Relaxed structures: C2/m Sb2AsS2(20-1) on R-3m Sb2Te3(0001)

3 cells of Sb2AsS2(20-1) on 8 of Sb2Te3(0001), with [1-12] along [41-50]; the film is strained by −1.5% and −4.7% in the plane and +1.6% along its normal. The learned potential PET-MAD placed the film on the substrate, for up to three pairs of terminations. DFT then relaxed up to 6 Å on each side of the interface, with the rest of the substrate held and the rest of the film rigid, and the same atoms of each slab alone.

The interface (30 As, 60 S, 108 Sb and 72 Te atoms), relaxed in r2SCAN+rVV10:
270
Lattice="-2.141 11.1251 0 -10.7052 -3.7084 0 0 0 69.12" pbc="T T F"
Te -8.559 0 6.508
Te -4.277 0 6.508
Te -10.7 3.709 6.508
Te -6.418 3.709 6.508
Te -2.136 3.709 6.508
Te -12.841 7.417 6.508
Te -8.559 7.417 6.508
Te -4.277 7.417 6.508
Sb -8.56 -2.469 8.2
Sb -10.701 1.239 8.2
Sb -6.419 1.239 8.2
Sb -2.137 1.239 8.2
Sb -8.56 4.948 8.2
Sb -4.278 4.948 8.2
Sb -6.419 8.656 8.2
Sb -2.137 8.656 8.2
Te -10.703 -1.234 10.172
Te -6.421 -1.234 10.172
Te -8.562 2.474 10.172
Te -4.28 2.474 10.172
Te -10.703 6.183 10.172
Te -6.421 6.183 10.172
Te -2.139 6.183 10.172
Te -4.28 9.891 10.172
Sb -8.564 0 12.139
Sb -4.282 0 12.139
Sb 0 0 12.139
Sb -10.705 3.708 12.139
Sb -6.423 3.708 12.139
Sb -2.141 3.708 12.139
Sb -8.564 7.417 12.139
Sb -4.282 7.417 12.139
Te -8.564 -2.472 13.84
Te -10.705 1.236 13.84
Te -6.423 1.236 13.84
Te -2.141 1.236 13.84
Te -8.564 4.945 13.84
Te -4.282 4.944 13.84
Te -6.423 8.653 13.84
Te -2.141 8.653 13.84
Te -10.705 -1.236 16.869
Te -6.423 -1.236 16.869
Te -8.564 2.472 16.869
Te -4.282 2.472 16.869
Te -10.705 6.181 16.869
Te -6.423 6.181 16.869
Te -2.141 6.181 16.869
Te -4.282 9.889 16.869
Sb -8.564 0 18.57
Sb -4.282 0 18.57
Sb 0 0 18.57
Sb -10.705 3.708 18.57
Sb -6.423 3.708 18.57
Sb -2.141 3.708 18.57
Sb -8.564 7.417 18.57
Sb -4.282 7.417 18.57
Te -8.564 -2.472 20.544
Te -10.705 1.236 20.544
Te -6.423 1.236 20.544
Te -2.141 1.236 20.544
Te -8.564 4.945 20.544
Te -4.282 4.944 20.544
Te -6.423 8.653 20.544
Te -2.141 8.653 20.544
Sb -10.705 -1.236 22.518
Sb -6.423 -1.236 22.518
Sb -8.564 2.472 22.518
Sb -4.282 2.472 22.518
Sb -10.705 6.181 22.518
Sb -6.423 6.181 22.518
Sb -2.141 6.181 22.518
Sb -4.282 9.889 22.518
Te -8.564 0 24.219
Te -4.282 0 24.219
Te 0 0 24.219
Te -10.705 3.708 24.219
Te -6.423 3.708 24.219
Te -2.141 3.708 24.219
Te -8.564 7.417 24.219
Te -4.282 7.417 24.219
Te -8.564 -2.472 27.248
Te -10.705 1.236 27.248
Te -6.423 1.236 27.248
Te -2.141 1.236 27.248
Te -8.564 4.945 27.248
Te -4.282 4.944 27.248
Te -6.423 8.653 27.248
Te -2.141 8.653 27.248
Sb -10.705 -1.236 28.949
Sb -6.423 -1.236 28.949
Sb -8.564 2.472 28.949
Sb -4.282 2.472 28.949
Sb -10.705 6.181 28.949
Sb -6.423 6.181 28.949
Sb -2.141 6.181 28.949
Sb -4.282 9.889 28.949
Te -8.57 0.009 30.917
Te -4.286 -0.004 30.924
Te -10.703 3.71 30.93
Te -6.419 3.71 30.93
Te -2.139 3.708 30.929
Te -8.572 7.403 30.918
Te -4.279 7.414 30.926
Te -2.156 11.115 30.92
Sb -8.564 -2.473 32.882
Sb -10.726 1.228 32.918
Sb -6.433 1.232 32.885
Sb -2.138 1.246 32.89
Sb -8.537 4.949 32.913
Sb -4.285 4.956 32.935
Sb -6.448 8.626 32.889
Sb -2.143 8.632 32.881
Te -6.448 -1.251 34.578
Te -10.698 -1.247 34.593
Te -8.557 2.463 34.6
Te -4.29 2.474 34.596
Te -10.693 6.191 34.578
Te -6.412 6.178 34.636
Te -2.142 6.181 34.629
Te -4.313 9.872 34.556
Sb -10.477 8.018 37.714
Sb -6.861 9.254 37.728
Sb -3.305 10.521 37.789
S -7.541 0.088 37.934
Sb -10.002 1.356 37.882
Sb -6.418 2.592 37.851
Sb -2.839 3.826 37.883
As -8.065 6.893 37.9
As -4.455 8.127 37.917
S -11.105 -1.155 38.018
S -3.954 1.325 37.962
As -11.625 5.633 37.963
S -8.838 3.728 38.168
S -5.257 4.969 38.16
S -1.695 6.202 38.243
S -8.593 -2.527 40.111
S -5.016 -1.299 40.111
S -1.449 -0.056 40.188
S -9.878 1.118 40.325
S -6.323 2.353 40.294
S -2.762 3.581 40.33
As -7.936 6.662 40.327
As -4.363 7.893 40.346
Sb -7.45 -0.148 40.382
Sb -3.888 1.093 40.41
As -11.492 5.42 40.386
Sb -11.018 -1.38 40.453
Sb -9.091 4.297 40.602
Sb -5.539 5.539 40.589
Sb -1.969 6.779 40.665
Sb -12.194 7.211 43.182
Sb -8.625 8.447 43.182
Sb -5.057 9.683 43.182
Sb -8.184 1.793 43.44
Sb -4.616 3.029 43.44
Sb -1.048 4.265 43.44
S -9.276 -0.708 43.477
S -5.708 0.528 43.477
S -2.14 1.764 43.477
As -9.797 6.083 43.455
As -6.229 7.319 43.455
As -2.66 8.556 43.455
S -10.572 2.927 43.748
S -7.004 4.163 43.748
S -3.435 5.399 43.748
S -10.309 -3.346 45.613
S -6.741 -2.11 45.613
S -3.173 -0.874 45.613
Sb -9.132 -0.977 45.924
Sb -5.564 0.259 45.924
S -8.042 1.528 45.886
Sb -1.995 1.495 45.924
S -4.473 2.765 45.886
S -0.905 4.001 45.886
As -9.665 5.87 45.902
As -6.096 7.107 45.902
As -2.528 8.343 45.902
Sb -10.838 3.507 46.176
Sb -7.27 4.743 46.176
Sb -3.702 5.979 46.176
Sb -10.371 7.726 48.701
Sb -6.802 8.962 48.701
Sb -3.234 10.198 48.701
S -11.022 -1.43 48.997
S -7.454 -0.194 48.997
S -3.885 1.042 48.997
Sb -9.93 1.071 48.959
Sb -6.362 2.307 48.959
Sb -2.793 3.543 48.959
As -11.543 5.362 48.974
As -7.974 6.598 48.974
As -4.406 7.834 48.974
S -8.749 3.442 49.268
S -5.181 4.678 49.268
S -1.613 5.914 49.268
S -8.487 -2.832 51.132
S -4.918 -1.596 51.132
S -1.35 -0.359 51.132
Sb -10.878 -1.698 51.444
Sb -7.309 -0.462 51.444
S -9.787 0.807 51.405
Sb -3.741 0.774 51.444
S -6.219 2.043 51.405
S -2.651 3.279 51.405
As -11.41 5.149 51.422
As -7.842 6.385 51.422
As -4.274 7.621 51.422
Sb -9.015 4.021 51.695
Sb -5.447 5.257 51.695
Sb -1.879 6.493 51.695
Sb -12.116 7.004 54.221
Sb -8.548 8.24 54.221
Sb -4.979 9.477 54.221
S -9.199 -0.915 54.516
S -5.631 0.321 54.516
Sb -8.107 1.586 54.478
S -2.062 1.557 54.516
Sb -4.539 2.822 54.478
Sb -0.97 4.058 54.478
As -9.72 5.877 54.494
As -6.151 7.113 54.494
As -2.583 8.349 54.494
S -10.495 2.72 54.787
S -6.927 3.956 54.787
S -3.358 5.192 54.787
S -12.373 7.572 56.651
S -8.805 8.808 56.651
S -5.236 10.044 56.651
S -7.965 1.322 56.924
S -4.396 2.558 56.924
S -0.828 3.794 56.924
As -9.587 5.664 56.941
As -6.019 6.9 56.941
As -2.451 8.136 56.941
Sb -9.055 -1.184 56.963
Sb -5.486 0.052 56.963
Sb -1.918 1.289 56.963
Sb -10.761 3.3 57.215
Sb -7.193 4.536 57.215
Sb -3.624 5.772 57.215
Sb -10.28 7.459 59.754
Sb -6.711 8.695 59.754
Sb -3.143 9.931 59.754
S -10.924 -1.724 60.022
S -7.355 -0.488 60.022
S -3.787 0.748 60.022
Sb -9.797 0.774 59.978
Sb -6.229 2.01 59.978
Sb -2.661 3.246 59.978
As -11.448 5.093 60.002
As -7.88 6.33 60.002
As -4.311 7.566 60.002
S -8.656 3.152 60.264
S -5.088 4.388 60.264
S -1.52 5.624 60.264
S -10.55 8.019 62.175
S -6.981 9.255 62.175
S -3.413 10.491 62.175
S -9.702 0.527 62.409
S -6.134 1.764 62.409
S -2.565 3 62.409
As -11.317 4.845 62.426
As -7.749 6.081 62.426
As -4.18 7.317 62.426
Sb -10.822 -1.974 62.473
Sb -7.254 -0.738 62.473
Sb -3.685 0.498 62.473
Sb -8.925 3.72 62.647
Sb -5.357 4.956 62.647
Sb -1.789 6.192 62.647

The strained slab of C2/m Sb2AsS2(20-1) alone (30 As, 60 S and 60 Sb atoms), relaxed in r2SCAN+rVV10:
150
Lattice="-2.141 11.1251 0 -10.7052 -3.7084 0 0 0 38.4" pbc="T T F"
Sb -10.453 8.003 6.728
Sb -6.884 9.239 6.728
Sb -3.316 10.475 6.728
Sb -9.996 1.378 6.906
Sb -6.427 2.615 6.904
Sb -2.859 3.851 6.905
S -11.117 -1.124 6.982
S -7.549 0.112 6.982
S -3.981 1.349 6.983
As -11.624 5.642 6.956
As -8.056 6.878 6.956
As -4.487 8.114 6.955
S -8.838 3.736 7.243
S -5.269 4.972 7.243
S -1.701 6.209 7.242
S -8.594 -2.525 9.103
S -5.026 -1.289 9.103
S -1.457 -0.052 9.103
S -9.894 1.116 9.341
S -6.326 2.352 9.339
S -2.758 3.587 9.34
Sb -11.019 -1.383 9.41
Sb -7.451 -0.147 9.41
Sb -3.882 1.089 9.411
As -11.506 5.432 9.379
As -7.938 6.668 9.379
As -4.369 7.905 9.379
Sb -9.109 4.314 9.662
Sb -5.541 5.551 9.662
Sb -1.973 6.786 9.661
Sb -12.195 7.214 12.182
Sb -8.627 8.45 12.182
Sb -5.059 9.686 12.182
Sb -8.186 1.795 12.44
Sb -4.618 3.031 12.44
Sb -1.05 4.268 12.44
S -9.278 -0.706 12.477
S -5.71 0.53 12.477
S -2.142 1.767 12.477
As -9.799 6.086 12.455
As -6.231 7.322 12.455
As -2.662 8.558 12.455
S -10.574 2.93 12.749
S -7.006 4.166 12.749
S -3.437 5.402 12.749
S -10.311 -3.344 14.613
S -6.743 -2.107 14.613
S -3.175 -0.871 14.613
Sb -9.134 -0.974 14.924
Sb -5.566 0.262 14.924
S -8.044 1.531 14.886
Sb -1.997 1.498 14.924
S -4.475 2.767 14.886
S -0.907 4.003 14.886
As -9.667 5.873 14.903
As -6.098 7.109 14.903
As -2.53 8.345 14.903
Sb -10.84 3.509 15.176
Sb -7.272 4.745 15.176
Sb -3.703 5.982 15.176
Sb -10.373 7.729 17.701
Sb -6.804 8.965 17.701
Sb -3.236 10.201 17.701
S -11.024 -1.427 17.997
S -7.455 -0.191 17.997
S -3.887 1.045 17.997
Sb -9.932 1.074 17.959
Sb -6.364 2.31 17.959
Sb -2.795 3.546 17.959
As -11.544 5.365 17.974
As -7.976 6.601 17.974
As -4.408 7.837 17.974
S -8.751 3.445 18.268
S -5.183 4.681 18.268
S -1.615 5.917 18.268
S -8.489 -2.829 20.132
S -4.92 -1.593 20.132
S -1.352 -0.357 20.132
Sb -10.88 -1.695 20.444
Sb -7.311 -0.459 20.444
S -9.789 0.81 20.405
Sb -3.743 0.777 20.444
S -6.221 2.046 20.405
S -2.652 3.282 20.405
As -11.412 5.152 20.422
As -7.844 6.388 20.422
As -4.275 7.624 20.422
Sb -9.017 4.024 20.695
Sb -5.449 5.26 20.695
Sb -1.881 6.496 20.695
Sb -12.118 7.007 23.221
Sb -8.55 8.243 23.221
Sb -4.981 9.479 23.221
S -9.201 -0.913 23.516
S -5.633 0.324 23.516
Sb -8.109 1.589 23.479
S -2.064 1.56 23.516
Sb -4.541 2.825 23.479
Sb -0.972 4.061 23.479
As -9.722 5.879 23.494
As -6.153 7.116 23.494
As -2.585 8.352 23.494
S -10.497 2.723 23.787
S -6.928 3.959 23.787
S -3.36 5.195 23.787
S -12.375 7.575 25.652
S -8.807 8.811 25.652
S -5.238 10.047 25.652
S -7.966 1.324 25.925
S -4.398 2.561 25.925
S -0.83 3.797 25.925
As -9.589 5.666 25.941
As -6.021 6.903 25.941
As -2.452 8.139 25.941
Sb -9.057 -1.181 25.963
Sb -5.488 0.055 25.963
Sb -1.92 1.291 25.963
Sb -10.763 3.303 26.215
Sb -7.195 4.539 26.215
Sb -3.626 5.775 26.215
Sb -10.282 7.461 28.754
Sb -6.713 8.697 28.754
Sb -3.145 9.934 28.754
S -10.926 -1.721 29.023
S -7.357 -0.485 29.023
Sb -9.799 0.777 28.978
S -3.789 0.751 29.023
Sb -6.231 2.013 28.978
Sb -2.663 3.249 28.978
As -11.45 5.096 29.002
As -7.881 6.332 29.002
As -4.313 7.569 29.002
S -8.658 3.154 29.264
S -5.09 4.391 29.264
S -1.522 5.627 29.264
S -10.552 8.021 31.175
S -6.983 9.257 31.175
S -3.415 10.493 31.175
S -9.704 0.53 31.409
S -6.136 1.766 31.409
S -2.567 3.002 31.409
As -11.319 4.848 31.426
As -7.751 6.084 31.426
As -4.182 7.32 31.426
Sb -10.824 -1.972 31.473
Sb -7.256 -0.735 31.473
Sb -3.687 0.501 31.473
Sb -8.927 3.723 31.647
Sb -5.359 4.959 31.647
Sb -1.79 6.195 31.647
